Relaxed structures from a DFT study of an N dangling bond (backed by three Ga) near the interface of Si3N4 on the polar faces of GaN

They can include metastable forms and reference structures, such as a clean host or a free molecule. Learned potentials proposed many of the starting structures, and made any amorphous part.

A reaction's end (Ga75H22N146Si50, net moment 1 μB), relaxed in HSE06:
293
Lattice="11.4786 0 0 -0.4415 11.4701 0 -0.2932 -0.2245 23.9293" pbc="T T T"
H 7.241 10.293 0.012
N 10.179 1.217 0.421
N 0.036 6.631 0.52
N 9.181 4.406 0.669
N 6.988 1.963 0.794
N 3.831 2.713 0.824
N 0.758 3.568 0.822
N 6.132 4.98 0.751
N 2.17 8.861 0.819
N 10.54 9.637 0.773
N 4.298 11.084 0.766
N 1.688 0.442 0.859
N 3.059 5.777 0.863
N 8.303 7.36 0.913
N 5.265 8.076 0.888
N 7.415 10.397 0.998
Ga 8.73 2.501 1.253
Ga 10.131 7.83 1.343
Ga 9.224 10.972 1.32
Ga 0.329 1.742 1.399
Ga 5.701 3.179 1.408
Ga 10.942 4.886 1.41
Ga 4.755 6.259 1.415
Ga 1.78 7.021 1.36
Ga 0.823 10.114 1.417
Ga 6.544 0.272 1.451
Ga 3.456 0.923 1.486
Ga 2.579 4.092 1.463
Ga 7.847 5.564 1.452
Ga 3.925 9.33 1.492
Ga 6.998 8.611 1.561
N 0.363 1.731 3.331
N 8.794 2.506 3.268
N 10.967 4.829 3.33
N 1.69 7.094 3.342
N 10.108 7.849 3.304
N 0.818 10.141 3.345
N 9.218 10.937 3.295
N 6.529 0.196 3.397
N 3.462 0.943 3.398
N 5.649 3.258 3.363
N 2.566 4 3.4
N 7.874 5.551 3.37
N 4.813 6.314 3.381
N 3.908 9.364 3.406
N 7 8.612 3.461
Ga 1.681 0.453 4.026
Ga 10.08 1.234 3.997
Ga 7.011 1.996 3.967
Ga 3.9 2.743 4.035
Ga 0.801 3.516 4.006
Ga 9.208 4.269 3.985
Ga 6.104 5.029 4.021
Ga 3.023 5.808 3.984
Ga -0.054 6.599 4.015
Ga 8.351 7.335 4.018
Ga 2.126 8.859 4.024
Ga 10.522 9.646 3.981
Ga 7.453 10.425 4.014
Ga 5.23 8.079 4.061
Ga 4.348 11.15 4.063
N 7.005 1.984 5.934
N 9.214 4.274 5.935
N 3.021 5.802 5.945
N 10.533 9.645 5.935
N 1.689 0.455 5.972
N 10.095 1.221 5.955
N 3.901 2.739 5.977
N 0.809 3.505 5.954
N 6.114 5.03 5.961
N -0.065 6.58 5.959
N 8.342 7.342 5.957
N 5.225 8.093 5.991
N 2.128 8.875 5.966
N 7.453 10.411 5.962
N 4.341 11.158 5.999
Ga 6.56 0.206 6.606
Ga 3.45 0.964 6.634
Ga 0.376 1.731 6.635
Ga 8.762 2.491 6.587
Ga 5.674 3.242 6.597
Ga 2.576 4.022 6.605
Ga 10.978 4.787 6.594
Ga 7.884 5.551 6.568
Ga 4.783 6.297 6.602
Ga 1.711 7.082 6.595
Ga 10.103 7.873 6.602
Ga 7.004 8.621 6.581
Ga 3.894 9.368 6.616
Ga 0.808 10.145 6.633
Ga 9.216 10.908 6.613
N 8.758 2.493 8.54
N 5.666 3.235 8.546
N 10.993 4.788 8.546
N 7.879 5.562 8.505
N 4.787 6.286 8.548
N 1.717 7.085 8.536
N 6.996 8.623 8.524
N 6.547 0.19 8.566
N 3.447 0.963 8.584
N 0.389 1.725 8.603
N 2.578 4.016 8.561
N 10.109 7.901 8.551
N 3.892 9.353 8.554
N 0.818 10.145 8.599
N 9.215 10.905 8.573
Ga 9.205 4.297 9.129
Ga -0.054 6.598 9.14
Ga 8.335 7.351 9.123
Ga 5.235 8.078 9.143
Ga 10.085 1.224 9.197
Ga 6.993 1.976 9.189
Ga 3.898 2.748 9.221
Ga 0.834 3.512 9.244
Ga 6.128 5.015 9.159
Ga 3.013 5.797 9.2
Ga 2.134 8.854 9.225
Ga 7.444 10.393 9.19
Ga 4.32 11.136 9.182
Ga 1.707 0.44 9.289
Ga 10.545 9.674 9.287
N 8.345 7.371 11.039
N 10.065 1.238 11.138
N 9.2 4.334 11.054
N 6.143 4.978 11.11
N 3.006 5.798 11.147
N -0.059 6.63 11.06
N 5.248 8.04 11.081
N 4.28 11.085 11.118
N 6.994 1.956 11.158
N 3.898 2.752 11.176
N 0.831 3.525 11.241
N 2.147 8.826 11.181
N 7.431 10.388 11.161
N 1.722 0.424 11.273
N 10.556 9.737 11.321
Ga 6.479 0.15 11.715
Ga 8.774 2.558 11.697
Ga 10.961 4.862 11.65
Ga 7.873 5.616 11.714
Ga 4.799 6.244 11.706
Ga 10.092 7.892 11.731
Ga 7 8.58 11.705
Ga 3.932 9.273 11.749
Ga 0.353 1.709 11.848
Ga 5.669 3.213 11.774
Ga 1.675 7.046 11.816
Ga 3.497 0.959 11.863
Ga 2.606 4.048 11.922
Ga 9.13 10.995 11.862
Ga 0.93 10.099 12.005
H 0.206 1.522 13.393
N 6.107 -0.004 13.55
H 3.783 1.121 13.454
N 8.943 2.943 13.55
N 10.797 5.188 13.587
N 8.085 5.763 13.632
N 5.017 6.083 13.603
N 9.994 7.804 13.63
N 6.982 8.265 13.596
N 1.398 7.121 13.741
N 4.059 8.661 13.744
N 2.951 4.267 13.801
N 9.021 -0.005 13.943
N 5.577 3.121 13.873
H -0.014 4.526 14.005
N 1.575 9.804 13.959
H 6.546 3.371 14.094
Si 9.155 4.563 14.076
Si 8.4 7.402 14.146
H 4.266 9.595 14.126
Si 5.495 7.591 14.191
Si -0.221 6.824 14.26
Si 4.555 4.632 14.357
H 0.455 2.65 14.456
Si 2.384 8.325 14.478
H 9.319 10.969 14.487
Si 5.595 1.324 14.571
Si 6.958 11.175 14.622
Si 8.834 1.709 14.712
N 0.559 3.387 15.158
Si 0.905 10.587 15.248
N 7.253 1.367 15.284
Si 2.18 3.9 15.269
N 1.529 0.794 15.504
N 9.209 4.315 15.743
N 10.681 10.637 15.666
N 3.37 2.731 15.847
N 4.657 0.453 15.902
N 10.103 1.827 15.904
N 5.694 7.634 15.903
N 8.468 7.845 15.854
N 6.588 10.164 15.925
N -0.39 6.773 16.01
N 4.704 4.82 16.089
Si 10.617 3.45 16.166
N 2.806 8.029 16.17
Si -0.094 0.795 16.265
Si 3.026 1.168 16.276
H 9.053 5.103 16.354
N 1.952 5.241 16.404
Si 7.037 8.576 16.43
Si 9.806 7.57 16.889
Si 4.379 7.918 16.897
N 1.292 10.02 16.891
Si 5.271 10.855 16.91
Si 4.537 3.329 16.978
H 6.406 2.029 17.052
Si 0.493 5.739 17.147
Si 3.447 5.382 17.201
Si -0.361 10.188 17.285
N 4.248 9.567 17.52
N 11.069 4.203 17.608
Si 2.514 9.153 17.586
N 5.689 2.34 17.712
H 6.81 6.045 17.839
N 2.591 1.346 17.923
N 10.305 8.903 17.926
N -0.142 0.305 17.988
N 9.402 6.422 18.085
N 4.065 6.688 18.098
N 7.084 8.757 18.146
N 6.846 0.108 18.168
N 3.507 3.992 18.203
H 2.03 0.611 18.324
H 8.745 2.138 18.638
N 0.604 6.736 18.579
Si 7.931 5.986 18.791
Si 2.681 2.719 18.931
Si 7.369 10.349 18.866
Si 10.061 3.883 19.04
Si 5.91 1.267 19.142
N 9.646 2.201 19.102
N 8.356 4.42 19.333
N 2.115 8.834 19.322
Si 10.362 0.677 19.393
Si 10.57 6.504 19.367
N 8.978 10.663 19.483
Si 10.109 9.287 19.622
Si 6.505 8.115 19.709
Si 4.278 6.269 19.815
Si 1.606 7.254 19.922
N 4.983 -0.073 19.951
N 1.309 3.026 19.962
N 3.81 2.283 20.126
N 10.933 4.968 20.068
N 5.428 4.896 20.171
N 7.5 6.852 20.243
N 2.566 5.85 20.261
N 9.9 7.766 20.308
N 4.898 7.917 20.264
N 6.642 9.745 20.307
N 6.396 2.473 20.355
Si 7.11 4.04 20.428
N 2.138 0.307 20.497
Si 1.128 4.654 20.599
N -0.024 9.88 20.572
Si 1.721 10.049 20.554
Si 4.897 3.356 20.744
Si 3.772 0.718 20.791
Si 4.789 9.73 20.788
Si 1.126 1.596 21.021
N 10.991 0.929 21.106
H -0.381 10.704 21.068
N 0.701 7.348 21.533
Si 8.697 7.366 21.459
H 0.148 8.203 21.483
N 3.142 9.882 21.656
Si 7.271 10.086 21.902
N 8.371 0.274 22.137
N 7.36 4.297 22.163
N 0.78 4.81 22.31
N 9.548 6.017 22.347
N 8.209 8.739 22.31
N 4.517 3.624 22.404
N 5.537 10.139 22.39
H 7.569 0.819 22.469
N 4.052 0.921 22.475
Si 9.812 1.246 22.479
N 1.652 2.25 22.546
N 10.115 3.024 22.508
H 5.481 6.109 22.551
Si -0.163 6.222 22.629
Si 8.965 4.392 22.826
Si 5.787 4.716 22.931
Si 4.065 10.816 22.943
Si 3.434 2.405 23.031
Si 0.362 3.338 23.027
H 1.931 8.625 23.728
H 10.168 9.39 23.683
H 1.432 0.298 23.774
H 7.956 7.295 23.834
H 5.013 7.902 23.8

A reaction's end (Ga75H20N146Si50, net moment 1 μB), relaxed in HSE06:
291
Lattice="11.4786 0 0 -0.4415 11.4701 0 -0.2932 -0.2245 23.9293" pbc="T T T"
H 7.235 10.302 0.022
N 10.159 1.234 0.445
N 0.029 6.629 0.531
N 9.183 4.406 0.681
N 6.994 1.967 0.815
N 3.841 2.71 0.835
N 0.762 3.57 0.831
N 6.133 4.982 0.76
N 10.529 9.641 0.786
N 4.302 11.087 0.772
N 1.682 0.445 0.856
N 3.062 5.767 0.876
N 8.309 7.358 0.927
N 5.269 8.078 0.898
N 7.412 10.403 1.009
N 2.15 8.86 1.053
Ga 8.738 2.502 1.251
Ga 10.138 7.842 1.349
Ga 9.223 10.977 1.318
Ga 6.528 0.274 1.449
Ga 0.398 1.69 1.361
Ga 5.691 3.175 1.408
Ga 10.949 4.875 1.411
Ga 4.755 6.261 1.416
Ga 1.776 7.002 1.354
Ga 0.813 10.209 1.397
Ga 3.376 0.9 1.452
Ga 2.584 4.076 1.465
Ga 7.847 5.563 1.455
Ga 3.943 9.346 1.505
Ga 7.004 8.614 1.562
N 0.353 1.747 3.339
N 8.798 2.507 3.27
N 10.966 4.835 3.333
N 10.108 7.848 3.312
N 9.217 10.941 3.298
N 6.533 0.198 3.402
N 3.476 0.948 3.405
N 5.654 3.263 3.369
N 2.57 4 3.407
N 7.876 5.551 3.377
N 4.817 6.318 3.386
N 1.691 7.083 3.358
N 3.922 9.368 3.429
N 0.807 10.133 3.378
N 7.006 8.613 3.465
Ga 1.682 0.46 3.99
Ga 10.09 1.239 3.993
Ga 7.013 1.998 3.956
Ga 3.902 2.734 4.028
Ga 0.801 3.513 3.998
Ga 9.211 4.269 3.981
Ga 6.104 5.03 4.02
Ga 3.027 5.804 3.982
Ga -0.054 6.601 4.018
Ga 8.353 7.334 4.017
Ga 2.123 8.863 4.014
Ga 10.524 9.648 3.982
Ga 7.454 10.429 4.009
Ga 5.235 8.081 4.065
Ga 4.346 11.163 4.064
N 7.008 1.987 5.93
N 9.215 4.275 5.933
N 3.023 5.804 5.947
N 10.526 9.647 5.94
N 1.688 0.46 5.963
N 10.092 1.224 5.956
N 3.902 2.743 5.979
N 0.809 3.512 5.954
N 6.116 5.032 5.962
N -0.067 6.583 5.964
N 8.344 7.344 5.959
N 5.229 8.094 5.997
N 2.13 8.875 5.967
N 7.454 10.414 5.961
N 4.344 11.161 6.005
Ga 6.561 0.21 6.601
Ga 3.446 0.966 6.624
Ga 0.379 1.733 6.623
Ga 8.763 2.493 6.585
Ga 5.674 3.243 6.591
Ga 2.577 4.024 6.599
Ga 10.979 4.789 6.592
Ga 7.885 5.553 6.565
Ga 4.785 6.298 6.601
Ga 1.713 7.086 6.591
Ga 10.103 7.877 6.604
Ga 7.005 8.625 6.58
Ga 3.894 9.37 6.612
Ga 0.809 10.151 6.617
Ga 9.215 10.912 6.612
N 8.759 2.497 8.538
N 5.667 3.236 8.543
N 10.992 4.79 8.543
N 7.88 5.564 8.502
N 4.789 6.287 8.548
N 1.717 7.087 8.534
N 6.997 8.626 8.523
N 6.549 0.194 8.562
N 3.447 0.965 8.579
N 0.388 1.728 8.595
N 2.578 4.018 8.558
N 10.109 7.903 8.552
N 3.892 9.355 8.552
N 0.816 10.147 8.589
N 9.214 10.908 8.573
Ga 9.205 4.3 9.129
Ga -0.053 6.6 9.139
Ga 8.335 7.353 9.123
Ga 5.234 8.081 9.142
Ga 10.086 1.228 9.194
Ga 6.993 1.979 9.189
Ga 3.898 2.75 9.216
Ga 0.834 3.514 9.24
Ga 6.129 5.016 9.158
Ga 3.013 5.799 9.2
Ga 2.134 8.858 9.22
Ga 7.443 10.396 9.191
Ga 4.32 11.139 9.177
Ga 1.706 0.441 9.28
Ga 10.546 9.678 9.284
N 8.344 7.374 11.037
N 10.063 1.241 11.134
N 9.2 4.337 11.053
N 6.143 4.98 11.109
N 3.006 5.801 11.146
N -0.06 6.632 11.059
N 5.247 8.042 11.078
N 4.281 11.088 11.114
N 6.993 1.96 11.156
N 3.897 2.755 11.171
N 0.83 3.527 11.236
N 2.145 8.83 11.178
N 7.429 10.392 11.161
N 1.717 0.424 11.259
N 10.553 9.739 11.317
Ga 6.477 0.155 11.718
Ga 8.774 2.562 11.698
Ga 10.962 4.865 11.653
Ga 7.873 5.619 11.716
Ga 4.799 6.246 11.707
Ga 10.091 7.893 11.733
Ga 6.998 8.582 11.706
Ga 3.931 9.277 11.748
Ga 0.354 1.71 11.845
Ga 5.667 3.214 11.775
Ga 1.674 7.05 11.817
Ga 3.49 0.959 11.859
Ga 2.606 4.051 11.923
Ga 9.128 10.999 11.864
Ga 0.929 10.102 12.006
H 3.74 1.108 13.443
H 0.214 1.515 13.388
N 8.948 2.946 13.549
N 6.109 0.009 13.552
N 10.798 5.193 13.586
N 8.086 5.766 13.631
N 5.017 6.087 13.603
N 9.993 7.809 13.629
N 6.982 8.268 13.595
N 1.397 7.127 13.739
N 4.057 8.668 13.742
N 2.95 4.272 13.8
N 9.027 -0.005 13.938
N 5.577 3.123 13.873
H -0.014 4.53 14.009
N 1.566 9.809 13.959
H 6.546 3.377 14.092
Si 9.157 4.566 14.078
H 4.264 9.601 14.126
Si 8.399 7.407 14.151
Si 5.494 7.597 14.194
Si -0.221 6.83 14.264
Si 4.552 4.637 14.361
H 0.457 2.651 14.463
Si 2.381 8.332 14.481
H 9.324 10.971 14.487
Si 5.611 1.333 14.587
Si 6.962 11.177 14.623
Si 8.844 1.712 14.713
N 0.558 3.394 15.157
N 7.265 1.371 15.288
Si 2.179 3.906 15.272
Si 0.9 10.593 15.254
N 1.527 0.799 15.51
N 9.209 4.318 15.744
N 10.678 10.643 15.677
N 3.37 2.737 15.847
N 4.663 0.462 15.904
N 10.108 1.832 15.906
N 5.693 7.641 15.904
N 8.467 7.849 15.857
N 6.59 10.169 15.925
N -0.392 6.779 16.012
N 4.701 4.825 16.091
Si 10.619 3.455 16.171
N 2.805 8.036 16.17
Si -0.093 0.8 16.282
Si 3.026 1.174 16.28
H 9.048 5.104 16.357
N 1.949 5.249 16.404
Si 7.037 8.582 16.436
Si 9.805 7.576 16.897
Si 4.377 7.923 16.899
N 1.29 10.022 16.893
Si 5.275 10.861 16.918
Si 4.533 3.335 16.984
H 6.414 2.045 17.064
Si 3.443 5.388 17.205
Si 0.491 5.745 17.153
Si -0.361 10.193 17.297
N 4.247 9.572 17.52
N 11.069 4.208 17.612
Si 2.512 9.158 17.597
N 5.688 2.348 17.717
H 6.813 6.047 17.842
N 2.594 1.351 17.925
N 10.304 8.909 17.934
N -0.141 0.309 18.002
N 9.402 6.426 18.09
N 4.063 6.694 18.1
N 6.847 0.115 18.172
N 3.5 3.997 18.204
N 7.085 8.764 18.15
H 2.051 0.609 18.338
N 0.604 6.742 18.583
H 8.743 2.139 18.677
Si 7.932 5.988 18.797
Si 2.679 2.722 18.941
Si 7.37 10.356 18.875
Si 10.064 3.886 19.049
Si 5.905 1.273 19.15
N 9.655 2.204 19.118
N 8.358 4.423 19.339
N 2.11 8.84 19.329
Si 10.369 0.68 19.418
Si 10.571 6.51 19.376
N 8.98 10.669 19.494
Si 10.11 9.293 19.634
Si 6.504 8.12 19.714
Si 4.277 6.272 19.821
N 4.985 -0.07 19.949
Si 1.604 7.259 19.932
N 1.306 3.026 19.966
N 3.82 2.283 20.121
N 10.934 4.973 20.074
N 5.427 4.898 20.177
N 7.498 6.854 20.247
N 2.566 5.855 20.265
N 9.892 7.771 20.313
N 4.897 7.921 20.265
N 6.643 9.748 20.314
N 6.401 2.476 20.362
Si 7.111 4.043 20.435
N 2.141 0.314 20.501
Si 1.129 4.654 20.608
N -0.024 9.884 20.583
Si 1.721 10.057 20.573
Si 3.776 0.719 20.799
Si 4.899 3.357 20.756
Si 4.787 9.737 20.795
N 10.993 0.932 21.137
Si 1.135 1.597 21.051
H -0.381 10.696 21.1
N 0.69 7.35 21.531
Si 8.691 7.368 21.466
H 0.16 8.219 21.494
N 3.149 9.892 21.653
Si 7.264 10.086 21.913
N 8.373 0.273 22.151
N 7.364 4.298 22.173
N 0.775 4.825 22.318
N 8.199 8.735 22.322
N 4.521 3.625 22.414
N 9.545 6.022 22.357
N 5.533 10.142 22.397
H 7.57 0.817 22.48
N 4.074 0.93 22.475
Si 9.809 1.254 22.502
N 1.677 2.298 22.536
N 10.123 3.029 22.523
H 5.488 6.112 22.561
Si -0.166 6.231 22.632
Si 8.97 4.393 22.834
Si 5.787 4.716 22.937
Si 4.051 10.818 22.95
Si 3.429 2.398 23.042
Si 0.381 3.349 23.038
H 10.167 9.401 23.697
H 7.965 7.293 23.848
H 5.012 7.909 23.81
